Relaxed surfaces of ZnAs2Ge (I-42d)

Miller indices refer to the conventional cell with roughly a = 5.7 Å, c = 11.2 Å. A slab's termination, or an adsorbate's site, needn't be the most stable one. Unless it was free, the lattice is the bulk crystal's, which may come from another functional.

A (110) slab (12 As, 6 Ge and 6 Zn atoms), relaxed in r2SCAN+rVV10:
24
Lattice="6.8625 0 0 -2.2107 6.4966 0 0 0 23.9336" pbc="T T F"
As -1.138 5.703 6.58
As 3.416 2.532 6.879
Zn 3.133 0.132 7.429
Ge 5.558 3.536 7.41
Zn -2.074 6.353 8.799
As 0.084 2.327 8.943
Ge 2.363 3.201 8.968
As 2.447 5.639 9.02
As -0.98 5.644 10.901
As 3.508 2.393 10.979
Zn -1.059 3.195 10.964
Ge 1.319 6.449 11.027
Ge -2.113 6.449 12.907
As 0.077 2.393 12.954
Zn 2.373 3.195 12.97
As 2.451 5.644 13.032
As -0.985 5.639 14.913
As 3.515 2.327 14.991
Ge -1.068 3.201 14.966
Zn 1.357 6.353 15.135
Zn 6.564 0.132 16.504
Ge 2.127 3.536 16.523
As -0.016 2.532 17.054
As 2.293 5.703 17.354

A (211) slab (20 As, 10 Ge and 10 Zn atoms), relaxed in r2SCAN+rVV10 with the first 14 atoms held:
40
Lattice="6.8625 0 0 -0.1151 10.5321 0 0 0 25.9502" pbc="T T F"
As 2.238 2.245 10.973
Ge 3.316 8.259 11.283
As 1.021 9.009 11.587
Ge 2.211 4.496 11.899
As 6.778 5.244 12.209
Zn 1.105 0.732 12.515
As 5.669 1.485 12.826
Zn 6.747 7.501 13.131
As 4.449 8.256 13.437
Ge 5.642 3.738 13.747
As 3.347 4.488 14.051
Ge 4.421 10.507 14.363
As 2.241 0.723 14.673
Zn 3.316 6.743 14.979
As 2.252 3.748 7.146
Ge 4.686 3.921 7.075
As 0.874 0.098 7.694
As 6.58 6.849 8.155
Zn 2.916 10.035 8.303
Zn 1.802 5.758 8.486
Ge 1.122 2.333 8.777
As 5.655 2.991 9.107
Ge 0.002 8.914 9.337
Zn 5.773 5.343 9.927
As 4.608 9.775 9.88
As 3.392 6.003 10.352
Zn 4.533 1.566 10.674
As 1.043 7.533 15.168
Zn 2.336 2.955 15.69
As -0.005 3.728 15.919
Ge 1.001 9.667 16.279
As 5.642 0.054 16.569
Ge 0.041 6.032 16.728
Zn 5.19 2.458 17.091
As 4.651 6.79 17.097
Zn 4.012 9.042 17.64
As 3.083 2.929 18.115
Ge 3.161 5.259 18.058
As 1.794 9.058 18.558
As 1.272 6.606 18.818

A (102) slab (24 As, 12 Ge and 12 Zn atoms), relaxed in r2SCAN+rVV10:
48
Lattice="5.65 0 0 0 15.8813 0 0 0 23.8709" pbc="T T F"
As 4.165 2.053 6.603
As 4.279 5.944 6.749
As 4.044 13.885 6.695
As 4.152 9.828 6.866
Zn 5.264 15.87 7.343
Ge 5.319 3.879 7.436
Zn 5.321 11.956 7.367
Ge 5.405 7.902 7.527
Zn 3.01 1.915 8.819
Ge 2.967 13.868 8.827
Zn 2.908 5.887 8.87
As 1.515 15.848 8.894
As 1.512 3.893 8.987
Ge 2.888 9.948 8.964
As 1.489 11.916 8.957
As 1.55 7.899 9.061
As 4.336 1.921 10.896
As 4.331 5.876 10.885
As 4.316 9.892 10.947
As 4.303 13.857 10.903
Ge 0.114 15.814 10.912
Ge 0.106 3.902 10.999
Zn 0.049 7.889 11.032
Zn 0.098 11.884 10.967
Zn 2.874 1.912 12.839
Ge 2.931 5.9 12.872
Zn 2.923 13.799 12.904
As 1.491 15.79 12.924
As 1.506 3.925 12.985
As 1.511 7.881 12.975
Ge 2.939 9.869 12.959
As 1.478 11.826 12.968
As 4.375 1.903 14.81
As 4.337 5.909 14.884
As 4.314 13.767 14.914
Ge 0.063 15.734 14.907
Zn 0.083 3.915 15.001
As 4.34 9.835 14.977
Ge 0.142 11.815 15.044
Zn 0.185 7.887 15.051
Ge 2.58 1.9 16.344
Ge 2.494 5.922 16.435
Zn 2.439 9.813 16.528
Zn 2.496 13.727 16.504
As 1.327 15.854 17.005
As 1.454 3.857 17.122
As 1.219 11.798 17.176
As 1.34 7.748 17.268

A (101) slab (24 As, 12 Ge and 12 Zn atoms), relaxed in r2SCAN+rVV10 with the first 22 atoms held:
48
Lattice="6.8625 0 0 -2.2107 10.2981 0 0 0 29.0621" pbc="T T F"
Zn 4.537 1.051 11.381
Zn 0 6.2 11.381
As 3.404 3.117 12.011
As -1.132 8.266 12.011
Zn 1.105 2.601 12.641
Zn 3.431 7.75 12.641
As -0.03 4.663 13.275
As 2.295 9.813 13.275
Ge 4.537 4.15 13.901
Ge 0 9.299 13.901
As 1.075 1.06 14.531
As 3.401 6.209 14.531
Ge 5.642 0.551 15.161
Ge 1.105 5.7 15.161
As 4.51 2.613 15.788
As -0.027 7.762 15.788
Zn 2.211 2.101 16.421
Zn 4.537 7.25 16.421
As 1.078 4.167 17.051
As 3.404 9.316 17.051
Zn 5.642 3.651 17.682
Zn 1.105 8.8 17.682
As 1.462 6.493 7.176
As 2.017 4.158 7.969
Zn -0.787 6.926 8.017
Zn 5.517 0.977 8.112
As 4.535 8.925 8.178
Ge -0.181 3.094 8.702
Ge 2.339 8.019 8.929
As 1.3 10.215 9.355
As 5.544 5.11 9.529
Ge 3.245 4.645 10.101
Ge -1.082 9.867 10.11
As 0.022 1.658 10.74
As 2.29 6.681 10.894
As 4.438 5.717 18.231
As 2.297 0.618 18.318
Ge 0.036 -0.001 18.921
Ge 2.212 5.173 18.973
As 5.708 2.03 19.509
As 0.858 7.164 19.675
Ge 5.289 6.679 20.254
Ge 3.519 1.224 20.391
Zn 2.149 8.944 20.737
As 2.588 3.661 20.954
As 4.57 8.946 20.959
Zn -0.305 3.604 21.15
As 4.642 4.958 21.982

A (100) slab (16 As, 8 Ge and 8 Zn atoms), relaxed in r2SCAN+rVV10:
32
Lattice="5.65 0 0 0 11.1592 0 0 0 25.2399" pbc="T T F"
As 1.076 9.004 6.908
As 4.946 7.232 7.023
Ge 2.916 8.186 8.413
Ge 0.472 5.466 8.455
Zn 0.346 10.642 8.536
Zn 2.207 3.625 8.744
As 1.347 1.454 9.649
As 4.314 4.345 9.729
As 4.125 9.823 9.774
As 1.56 6.96 10.011
Zn 0.013 8.444 11.14
Ge 2.758 0.093 11.172
Ge 5.549 2.802 11.151
Zn 2.951 5.561 11.348
As 4.145 1.46 12.586
As 1.397 4.186 12.615
As 1.428 9.766 12.625
As 4.33 7.039 12.653
Zn 5.524 11.141 13.892
Zn 2.812 2.864 14.1
Ge 0.067 5.672 14.068
Ge 2.926 8.382 14.089
As 1.265 1.38 15.229
As 4.35 4.244 15.466
As 4.161 9.925 15.511
As 1.478 7.034 15.591
Zn 0.618 9.205 16.496
Zn 2.479 5.063 16.704
Ge 5.559 2.606 16.827
Ge 2.353 11.046 16.785
As 3.529 1.653 18.216
As 1.749 3.425 18.332

A (101) slab (24 As, 12 Ge and 12 Zn atoms), relaxed in r2SCAN+rVV10 with the first 24 atoms held:
48
Lattice="6.8625 0 0 -2.2107 10.2981 0 0 0 29.6922" pbc="T T F"
Zn 4.537 1.051 11.381
Zn 0 6.2 11.381
As 3.404 3.117 12.011
As -1.132 8.266 12.011
Zn 1.105 2.601 12.641
Zn 3.431 7.75 12.641
As -0.03 4.663 13.275
As 2.295 9.813 13.275
Ge 4.537 4.15 13.901
Ge 0 9.299 13.901
As 1.075 1.06 14.531
As 3.401 6.209 14.531
Ge 5.642 0.551 15.161
Ge 1.105 5.7 15.161
As 4.51 2.613 15.788
As -0.027 7.762 15.788
Zn 2.211 2.101 16.421
Zn 4.537 7.25 16.421
As 1.078 4.167 17.051
As 3.404 9.316 17.051
Zn 5.642 3.651 17.682
Zn 1.105 8.8 17.682
As 2.18 0.565 18.315
As 4.506 5.714 18.315
As 1.576 6.533 7.209
Zn -0.65 7.017 8.014
As 2.149 4.236 8.053
As 4.701 8.891 8.106
Ge 2.469 8.143 8.91
As 3.538 0.029 9.285
Ge 0.233 3.383 9.291
As 5.594 5.185 9.489
Ge -0.911 9.74 10.027
Ge 3.335 4.72 10.201
As 0.04 1.488 10.713
As 2.287 6.755 10.867
Ge 6.791 0.044 18.954
Ge 2.228 5.137 18.976
As 5.534 2.055 19.54
As 0.986 7.219 19.588
Ge -1.349 6.799 20.282
Ge 3.385 1.123 20.361
As 2.164 3.358 20.814
Zn 2.233 8.904 20.78
As 4.637 9.013 21.002
Zn -0.275 3.547 21.115
Zn 3.833 4.542 21.921
As -0.995 5.517 22.35
